Relaxed crystal structures

Y2WO6 (P2/c), relaxed in r2SCANh:
{"group": "P2/c", "cell": {"a": 7.603, "b": 5.328, "c": 11.343, "beta": 104.44}, "sites": [["Y", "2e", 0, 0.1823, 0.25], ["Y", "2f", 0.5, 0.2375, 0.25], ["Y", "4g", 0.2986, 0.3105, 0.9222], ["W", "4g", 0.2208, 0.2471, 0.6129], ["O", "4g", 0.0092, 0.142, 0.8884], ["O", "4g", 0.1349, 0.3483, 0.4527], ["O", "4g", 0.2104, 0.4878, 0.228], ["O", "4g", 0.2845, 0.037, 0.7708], ["O", "4g", 0.3517, 0.02, 0.0703], ["O", "4g", 0.4367, 0.463, 0.6036]]}

PbTa2O6 (R-3m), relaxed in r2SCANh:
{"group": "R-3m", "cell": {"a": 10.548, "c": 11.328}, "sites": [["Pb", "3a", 0, 0, 0], ["Pb", "6c", 0, 0, 0.3231], ["Ta", "18g", 0.3494, 0, 0.5], ["O", "18f", 0.2811, 0, 0], ["O", "18h", 0.0959, 0.9041, 0.8092], ["O", "18h", 0.1519, 0.8481, 0.468]]}

CdTa2O6 (R3), relaxed in r2SCANh:
{"group": "R3", "cell": {"a": 5.407, "c": 13.682}, "sites": [["Ta", "3a", 0, 0, 0], ["Ta", "3a", 0, 0, 0.498], ["Cd", "3a", 0, 0, 0.2592], ["O", "9b", 0.1075, 0.3381, 0.074], ["O", "9b", 0.6659, 0.9272, 0.575]]}

Hf2TiO6 (Pca21), relaxed in r2SCANh:
{"group": "Pca2_1", "cell": {"a": 5.318, "b": 14.661, "c": 5.021}, "sites": [["Hf", "4a", 0.0277, 0.0891, 0.25], ["Hf", "4a", 0.0318, 0.418, 0.331], ["Ti", "4a", 0.0648, 0.7508, 0.3076], ["O", "4a", 0.3415, 0.0137, 0.0698], ["O", "4a", 0.3667, 0.3448, 0.1717], ["O", "4a", 0.3602, 0.6834, 0.131], ["O", "4a", 0.1672, 0.1687, -0.0631], ["O", "4a", 0.2118, 0.5066, 0.0727], ["O", "4a", 0.1847, 0.8336, 0.027]]}

CdTa2O6 (Pmn21), relaxed in r2SCANh:
{"group": "Pmn2_1", "cell": {"a": 7.674, "b": 5.544, "c": 5.356}, "sites": [["Cd", "2a", 0, 0.7937, 0.992], ["Ta", "4b", 0.2473, 0.2561, 0.002], ["O", "2a", 0, 0.2319, 0.0843], ["O", "2a", 0, 0.7355, 0.4034], ["O", "4b", 0.208, 0.0189, 0.7431], ["O", "4b", 0.1994, 0.5443, 0.8082]]}

ZnTa2O6 (R3), relaxed in r2SCANh:
{"group": "R3", "cell": {"a": 5.211, "c": 13.821}, "sites": [["Ta", "3a", 0, 0, 0], ["Ta", "3a", 0, 0, 0.4994], ["Zn", "3a", 0, 0, 0.2797], ["O", "9b", 0.0858, 0.3444, 0.0703], ["O", "9b", 0.6668, 0.9658, 0.5733]]}

ZnTa2O6 (P42/nmc), relaxed in r2SCANh:
{"group": "P4_2/nmc", "origin": 2, "cell": {"a": 7.544, "c": 7.529}, "sites": [["Zn", "2a", 0.75, 0.25, 0.75], ["Zn", "2b", 0.75, 0.25, 0.25], ["Ta", "8e", 0, 0, 0], ["O", "8g", 0.25, 0.0459, 0.9563], ["O", "8g", 0.25, 0.5536, 0.571], ["O", "8f", 0.4386, 0.5614, 0.25]]}

ZnTa2O6 (P42212), relaxed in r2SCANh:
{"group": "P4_22_12", "cell": {"a": 7.559, "c": 7.506}, "sites": [["Zn", "2a", 0, 0, 0], ["Zn", "2b", 0, 0, 0.5], ["Ta", "8g", 0.264, 0.7623, 0.2496], ["O", "8g", 0.5038, 0.7974, 0.2056], ["O", "8g", 0.5029, 0.304, 0.8207], ["O", "4e", 0.1889, 0.1889, 0], ["O", "4f", 0.3117, 0.3117, 0.5]]}

ZnTa2O6 (Imm2), relaxed in r2SCANh:
{"group": "Imm2", "cell": {"a": 5.611, "b": 7.469, "c": 5.142}, "sites": [["Zn", "2a", 0, 0, 0], ["Ta", "4d", 0, 0.2562, 0.468], ["O", "2a", 0, 0, 0.6191], ["O", "2b", 0, 0.5, 0.3526], ["O", "8e", 0.2276, 0.1844, 0.1815]]}

PbNb2O6 (R3m), relaxed in r2SCANh:
{"group": "R3m", "cell": {"a": 10.533, "c": 11.538}, "sites": [["Pb", "3a", 0, 0, 0.0279], ["Pb", "3a", 0, 0, 0.3284], ["Pb", "3a", 0, 0, 0.6867], ["Nb", "18c", 0.3468, -0.0049, 0.514], ["O", "18c", 0.2824, 0.0011, 0.0003], ["O", "9b", 0.0982, 0.9018, 0.8091], ["O", "9b", 0.9062, 0.0938, 0.1914], ["O", "9b", 0.1522, 0.8478, 0.468], ["O", "9b", 0.847, 0.153, 0.5285]]}

ZnTa2O6 (R3), relaxed in HSEsol:
{"group": "R3", "cell": {"a": 5.189, "c": 13.76}, "sites": [["Ta", "3a", 0, 0, 0], ["Ta", "3a", 0, 0, 0.4998], ["Zn", "3a", 0, 0, 0.2811], ["O", "9b", 0.0878, 0.3446, 0.0712], ["O", "9b", 0.6664, 0.9656, 0.5743]]}

ZnTa2O6 (Pbcn), relaxed in r2SCANh:
{"group": "Pbcn", "cell": {"a": 4.699, "b": 17.076, "c": 5.049}, "sites": [["Zn", "4c", 0, 0.1022, 0.25], ["Ta", "4c", 0, 0.444, 0.25], ["Ta", "4c", 0, 0.7801, 0.25], ["O", "8d", 0.2184, 0.4647, 0.5717], ["O", "8d", 0.2298, 0.1287, 0.599], ["O", "8d", 0.2389, 0.2106, 0.0736]]}

ZnTa2O6 (P42/mnm), relaxed in r2SCANh:
{"group": "P4_2/mnm", "cell": {"a": 4.728, "c": 9.176}, "sites": [["Zn", "2a", 0, 0, 0], ["Ta", "4e", 0, 0, 0.332], ["O", "4f", 0.3113, 0.3113, 0], ["O", "8j", 0.2957, 0.2957, 0.3229]]}

ZnTa2O6 (Pbcn), relaxed in r2SCANh:
{"group": "Pbcn", "cell": {"a": 14.163, "b": 5.717, "c": 5.025}, "sites": [["Zn", "4c", 0, 0.1643, 0.25], ["Ta", "8d", 0.1599, 0.3219, 0.741], ["O", "8d", 0.0796, 0.117, 0.5867], ["O", "8d", 0.0965, 0.396, 0.0696], ["O", "8d", 0.2443, 0.3753, 0.4157]]}
